Relaxed structures: Imma BaAg2(011) on Fd-3m LaPt2(111)

4 cells of BaAg2(011) on 4 of LaPt2(111), with [100] along [1-21]; the film is strained by −3.5% and −4.6% in the plane and +4.4% along its normal. The learned potential PET-MAD placed the film on the substrate, for up to three pairs of terminations. DFT then relaxed up to 6 Å on each side of the interface, with the rest of the substrate held and the rest of the film rigid, and the same atoms of each slab alone.

The interface (32 Ag, 16 Ba, 24 La and 48 Pt atoms), relaxed in r2SCAN+rVV10:
120
Lattice="0 9.554 0 -11.032 0 0 0 0 38.4" pbc="T T F"
La -5.521 3.196 6.897
La -0.005 3.196 6.897
La -8.279 7.973 6.897
La -2.763 7.973 6.897
Pt -9.654 0.788 8.403
Pt -6.874 0.794 8.411
Pt -4.138 0.788 8.403
Pt -1.358 0.794 8.411
Pt -8.269 3.201 8.408
Pt -2.753 3.201 8.408
Pt -9.632 5.571 8.411
Pt -6.896 5.565 8.403
Pt -4.116 5.571 8.411
Pt -1.38 5.565 8.403
Pt -11.027 7.978 8.408
Pt -5.511 7.978 8.408
La -5.515 3.188 10.173
La 0.001 3.188 10.173
La -8.273 7.965 10.173
La -2.757 7.965 10.173
Pt -8.274 1.591 10.667
Pt -2.758 1.591 10.667
Pt -5.516 6.368 10.667
Pt 0 6.368 10.667
La -5.519 0.003 11.229
La -0.003 0.003 11.229
La -8.277 4.78 11.229
La -2.761 4.78 11.229
Pt -8.274 0 12.915
Pt -2.758 0 12.915
Pt -9.653 2.389 12.915
Pt -6.895 2.389 12.915
Pt -4.137 2.389 12.915
Pt -1.379 2.389 12.915
Pt -5.516 4.777 12.915
Pt 0 4.777 12.915
Pt -9.653 7.165 12.915
Pt -6.895 7.165 12.915
Pt -4.137 7.165 12.915
Pt -1.379 7.165 12.915
La -10.926 0.047 14.623
La -5.627 0.052 14.589
La -8.307 4.669 14.587
La -2.728 4.783 14.633
Pt -5.49 3.171 15.109
Pt -0.068 3.186 15.175
Pt -2.716 7.95 15.152
Pt -8.285 7.961 15.203
La -2.734 1.557 15.643
La -5.524 6.4 15.689
La -11.004 6.407 15.759
La -8.313 1.578 16.371
Pt -6.847 4.101 17.216
Pt -5.445 1.563 17.306
Pt -4.111 3.969 17.293
Pt -9.749 4.087 17.337
Pt -4.102 8.732 17.313
Pt -0.043 1.554 17.404
Pt -2.757 6.362 17.435
Pt -1.36 8.675 17.435
Pt -1.416 3.964 17.53
Pt -8.251 6.405 17.476
Pt -9.702 8.671 17.52
Pt -6.857 8.754 17.453
La -2.537 1.458 19.002
La -0.02 6.223 19.247
La -5.603 6.626 19.156
Pt -8.206 4.517 19.473
Pt -5.167 0.081 19.629
Pt -3.154 4.785 19.686
Pt -0.172 0.029 19.816
Ag -10.332 2.774 19.942
La -5.732 3.062 19.87
Ba -8.166 0.118 20.437
Ba -2.718 7.925 21.386
Ag -4.755 5.341 21.997
Ba -2.248 3.119 22.107
Ag -10.543 8.079 22.055
Ag -4.891 0.77 22.173
Ba -8.394 5.275 22.168
Ag -10.564 1.275 22.476
Ag -5.981 7.772 22.7
Ag -0.495 5.687 23.006
Ag -5.941 3.098 23.163
Ag -8.618 2.854 24.137
Ag -8.532 7.932 24.059
Ag -3.051 0.688 24.269
Ag -3.003 5.511 24.26
Ag -9.627 0.633 25.308
Ba -6.327 0.622 25.308
Ag -9.565 5.463 25.341
Ag -4.059 7.861 25.291
Ba -0.765 7.91 25.342
Ag -4.04 3.094 25.365
Ba -6.279 5.533 25.378
Ba -0.715 3.09 25.478
Ba -3.117 0.688 27.814
Ba -8.633 3.077 27.814
Ba -3.117 5.465 27.814
Ba -8.633 7.854 27.814
Ag -10.864 0.691 27.924
Ag -5.348 3.079 27.924
Ag -10.864 5.468 27.924
Ag -5.348 7.856 27.924
Ag -6.391 0.69 28.983
Ag -0.875 3.079 28.983
Ag -6.391 5.467 28.983
Ag -0.875 7.856 28.983
Ag -8.871 0.684 30.26
Ag -3.355 3.073 30.26
Ag -8.871 5.461 30.26
Ag -3.355 7.85 30.26
Ag -4.433 0.682 31.013
Ag -9.948 3.071 31.013
Ag -4.433 5.459 31.013
Ag -9.948 7.848 31.013
Ba -1.125 0.683 31.514
Ba -6.641 3.071 31.514
Ba -1.125 5.46 31.514
Ba -6.641 7.848 31.514

The strained slab of Imma BaAg2(011) alone (32 Ag and 16 Ba atoms), relaxed in r2SCAN+rVV10:
48
Lattice="0 9.554 0 -11.032 0 0 0 0 23.04" pbc="T T F"
Ba -8.258 0.671 6.62
Ba -2.746 3.057 6.616
Ba -8.258 5.444 6.621
Ba -2.758 7.833 6.623
Ag -4.955 0.668 7.117
Ag -10.469 3.059 7.118
Ag -4.955 5.446 7.119
Ag -10.472 7.834 7.11
Ag -0.513 0.669 7.864
Ag -6.026 3.058 7.874
Ag -0.513 5.448 7.864
Ag -6.03 7.836 7.869
Ag -2.993 0.676 9.143
Ag -8.507 3.061 9.147
Ag -2.993 5.449 9.147
Ag -8.513 7.838 9.14
Ag -9.555 0.674 10.217
Ag -4.042 3.061 10.221
Ag -9.556 5.45 10.216
Ag -4.038 7.838 10.216
Ba -6.266 0.668 10.315
Ba -0.75 3.057 10.316
Ba -6.267 5.449 10.317
Ba -0.749 7.835 10.313
Ba -3.112 0.669 12.724
Ba -8.627 3.057 12.724
Ba -3.112 5.446 12.724
Ba -8.627 7.835 12.724
Ag -10.859 0.671 12.835
Ag -5.343 3.06 12.835
Ag -10.859 5.449 12.835
Ag -5.343 7.837 12.835
Ag -6.386 0.671 13.893
Ag -0.87 3.059 13.893
Ag -6.386 5.448 13.893
Ag -0.87 7.836 13.893
Ag -8.866 0.665 15.17
Ag -3.35 3.053 15.17
Ag -8.866 5.442 15.17
Ag -3.35 7.83 15.17
Ag -4.427 0.663 15.923
Ag -9.943 3.051 15.923
Ag -4.427 5.44 15.923
Ag -9.943 7.828 15.923
Ba -1.12 0.663 16.424
Ba -6.636 3.052 16.424
Ba -1.12 5.44 16.424
Ba -6.636 7.829 16.424

The interface (32 Ag, 16 Ba, 24 La and 48 Pt atoms), relaxed in r2SCAN+rVV10:
120
Lattice="0 9.554 0 -11.032 0 0 0 0 38.4" pbc="T T F"
Pt -11.018 0.025 7.035
Pt -5.502 0.025 7.035
Pt -8.26 4.802 7.035
Pt -2.744 4.802 7.035
La -5.52 3.19 7.328
La -0.004 3.19 7.328
La -8.278 7.967 7.328
La -2.762 7.967 7.328
Pt -6.891 0.802 9.247
Pt -1.375 0.802 9.247
Pt -8.281 3.185 9.242
Pt -2.765 3.185 9.242
Pt -9.649 5.579 9.247
Pt -4.133 5.579 9.247
Pt -5.523 7.962 9.242
Pt -0.007 7.962 9.242
Pt -9.646 0.787 9.252
Pt -4.13 0.787 9.252
Pt -6.888 5.564 9.252
Pt -1.372 5.564 9.252
La -5.518 3.184 10.857
La -0.002 3.184 10.857
La -8.275 7.961 10.857
La -2.76 7.961 10.857
Pt -8.275 1.59 11.47
Pt -2.759 1.59 11.47
Pt -5.517 6.367 11.47
Pt -0.001 6.367 11.47
La -5.52 -0.001 12.021
La -0.004 -0.001 12.021
La -8.278 4.776 12.021
La -2.762 4.776 12.021
Pt -8.274 0 13.699
Pt -2.758 0 13.699
Pt -9.653 2.389 13.699
Pt -6.895 2.389 13.699
Pt -4.137 2.389 13.699
Pt -1.379 2.389 13.699
Pt -5.516 4.777 13.699
Pt 0 4.777 13.699
Pt -9.653 7.165 13.699
Pt -6.895 7.165 13.699
Pt -4.137 7.165 13.699
Pt -1.379 7.165 13.699
La -0.007 0.064 15.337
La -5.527 0.092 15.398
La -8.277 4.721 15.354
La -2.755 4.728 15.384
Pt -5.522 3.128 15.908
Pt -2.879 7.956 15.945
Pt -10.987 3.202 15.956
Pt -8.208 7.924 15.962
La -10.966 6.352 16.412
La -5.493 6.47 16.392
La -8.325 1.61 16.766
La -2.748 1.621 16.805
Pt -6.865 4.253 17.982
Pt -1.294 8.576 18.003
Pt -4.169 4.158 18.051
Pt -9.698 8.781 18.103
Pt -5.473 1.692 18.234
Pt -1.413 4.009 18.152
Pt -6.92 8.911 18.234
Pt -11.021 1.618 18.272
Pt -9.644 3.976 18.363
Pt -2.847 6.407 18.392
Pt -8.377 6.457 18.358
Pt -4.068 8.859 18.366
La -0.239 6.159 19.696
La -5.76 6.646 19.667
La -1.657 0.437 20.215
La -7.299 2.784 20.157
Ag -5.234 0.318 20.747
Ag -10.711 2.928 20.874
Ba -3.236 3.409 20.938
Ba -8.73 9.359 20.999
Ba -3.231 7.466 21.937
Ba -8.737 5.332 21.953
Ag -5.589 4.948 22.344
Ag -0.066 7.818 22.383
Ag -5.928 2.208 22.829
Ag -0.875 5.079 22.835
Ag -6.372 7.697 22.835
Ag -0.425 0.986 22.922
Ag -9.065 2.515 23.538
Ag -3.54 0.72 23.551
Ag -3.424 5.13 24.183
Ag -8.919 7.671 24.204
Ag -10.056 5.2 25.193
Ag -4.536 7.603 25.194
Ba -6.737 0.441 25.278
Ag -9.983 0.475 25.316
Ag -4.481 2.776 25.291
Ba -1.236 2.82 25.305
Ba -6.761 5.122 25.354
Ba -1.25 7.682 25.365
Ba -3.599 0.432 27.734
Ba -9.115 2.82 27.734
Ba -3.599 5.209 27.734
Ba -9.115 7.597 27.734
Ag -0.314 0.434 27.844
Ag -5.83 2.823 27.844
Ag -0.314 5.211 27.844
Ag -5.83 7.6 27.844
Ag -6.873 0.434 28.903
Ag -1.357 2.822 28.903
Ag -6.873 5.211 28.903
Ag -1.357 7.599 28.903
Ag -9.353 0.428 30.18
Ag -3.837 2.816 30.18
Ag -9.353 5.205 30.18
Ag -3.837 7.593 30.18
Ag -4.914 0.426 30.933
Ag -10.43 2.814 30.933
Ag -4.914 5.203 30.933
Ag -10.43 7.591 30.933
Ba -1.607 0.426 31.433
Ba -7.123 2.815 31.433
Ba -1.607 5.203 31.433
Ba -7.123 7.592 31.433

The interface (32 Ag, 16 Ba, 24 La and 48 Pt atoms), relaxed in r2SCAN+rVV10:
120
Lattice="0 9.554 0 -11.032 0 0 0 0 38.4" pbc="T T F"
Pt -9.676 0.787 7.287
Pt -6.87 0.788 7.285
Pt -4.16 0.787 7.287
Pt -1.354 0.788 7.285
Pt -8.275 3.219 7.29
Pt -2.759 3.219 7.29
Pt -9.628 5.565 7.285
Pt -6.918 5.564 7.287
Pt -4.112 5.565 7.285
Pt -1.402 5.564 7.287
Pt -5.517 7.996 7.29
Pt -0.001 7.996 7.29
La -5.519 3.188 8.333
La -0.003 3.188 8.333
La -8.277 7.965 8.333
La -2.761 7.965 8.333
Pt -8.275 1.59 9.466
Pt -2.759 1.59 9.466
Pt -5.517 6.367 9.466
Pt -0.001 6.367 9.466
La -5.52 0.001 9.948
La -0.004 0.001 9.948
La -8.278 4.778 9.948
La -2.762 4.778 9.948
Pt -8.274 0 11.661
Pt -2.758 0 11.661
Pt -9.653 2.389 11.661
Pt -6.895 2.389 11.661
Pt -4.137 2.389 11.661
Pt -1.379 2.389 11.661
Pt -5.516 4.777 11.661
Pt 0 4.777 11.661
Pt -9.653 7.165 11.661
Pt -6.895 7.165 11.661
Pt -4.137 7.165 11.661
Pt -1.379 7.165 11.661
La -5.516 0 13.349
La 0 0 13.349
La -8.274 4.777 13.349
La -2.758 4.777 13.349
Pt -11.025 3.208 13.891
Pt -5.5 3.188 13.893
Pt -8.287 7.945 13.881
Pt -2.77 7.964 13.882
La -8.275 1.599 14.416
La -2.754 1.603 14.416
La -5.514 6.377 14.375
La -0.003 6.377 14.442
Pt -11.004 1.584 16.125
Pt -6.876 3.998 16.133
Pt -9.671 8.757 16.139
Pt -6.92 8.763 16.105
Pt -1.4 8.755 16.118
Pt -5.491 1.615 16.157
Pt -9.626 3.985 16.197
Pt -4.117 3.987 16.188
Pt -1.368 3.981 16.158
Pt -8.317 6.372 16.162
Pt -2.781 6.382 16.16
Pt -4.155 8.771 16.152
La -5.613 6.397 17.631
La -8.066 1.631 17.735
La -2.668 1.587 17.727
La -0.221 6.343 17.805
Pt -5.673 0.029 18.447
Pt -0.059 9.463 18.415
Pt -8.115 4.837 18.499
Pt -2.662 4.777 18.505
La -10.843 3.001 18.732
La -8.486 7.961 18.868
La -3.123 8.159 18.946
La -5.208 3.271 18.97
Ag -8.632 3.606 20.937
Ag -3.305 1.161 21.019
Ag -3.39 5.813 20.952
Ba -6.434 0.885 21.525
Ba -6.546 6.04 21.536
Ba -0.723 8.564 21.535
Ba -1.225 3.628 21.743
Ag -8.697 8.376 22.178
Ag -4.455 3.504 22.339
Ag -9.744 5.787 22.498
Ag -3.937 8.196 22.501
Ag -9.6 1.516 22.551
Ag -7.004 3.506 23.639
Ag -1.216 6.045 23.889
Ag -1.118 1.183 23.975
Ag -6.532 8.316 24.039
Ba -4.44 1.257 24.927
Ba -4.447 5.866 24.937
Ag -7.78 1.148 24.996
Ag -7.754 5.926 24.972
Ag -2.289 8.376 25.002
Ba -9.984 3.597 25.078
Ag -2.195 3.591 25.067
Ba -9.986 8.311 25.127
Ba -1.323 1.175 27.488
Ba -6.839 3.563 27.488
Ba -1.323 5.952 27.488
Ba -6.839 8.34 27.488
Ag -9.07 1.177 27.599
Ag -3.554 3.566 27.599
Ag -9.07 5.954 27.599
Ag -3.554 8.343 27.599
Ag -4.597 1.177 28.657
Ag -10.113 3.565 28.657
Ag -4.597 5.954 28.657
Ag -10.113 8.342 28.657
Ag -7.077 1.17 29.934
Ag -1.561 3.559 29.934
Ag -7.077 5.947 29.934
Ag -1.561 8.336 29.934
Ag -2.639 1.168 30.687
Ag -8.155 3.557 30.687
Ag -2.639 5.945 30.687
Ag -8.155 8.334 30.687
Ba -10.363 1.169 31.188
Ba -4.847 3.557 31.188
Ba -10.363 5.946 31.188
Ba -4.847 8.334 31.188
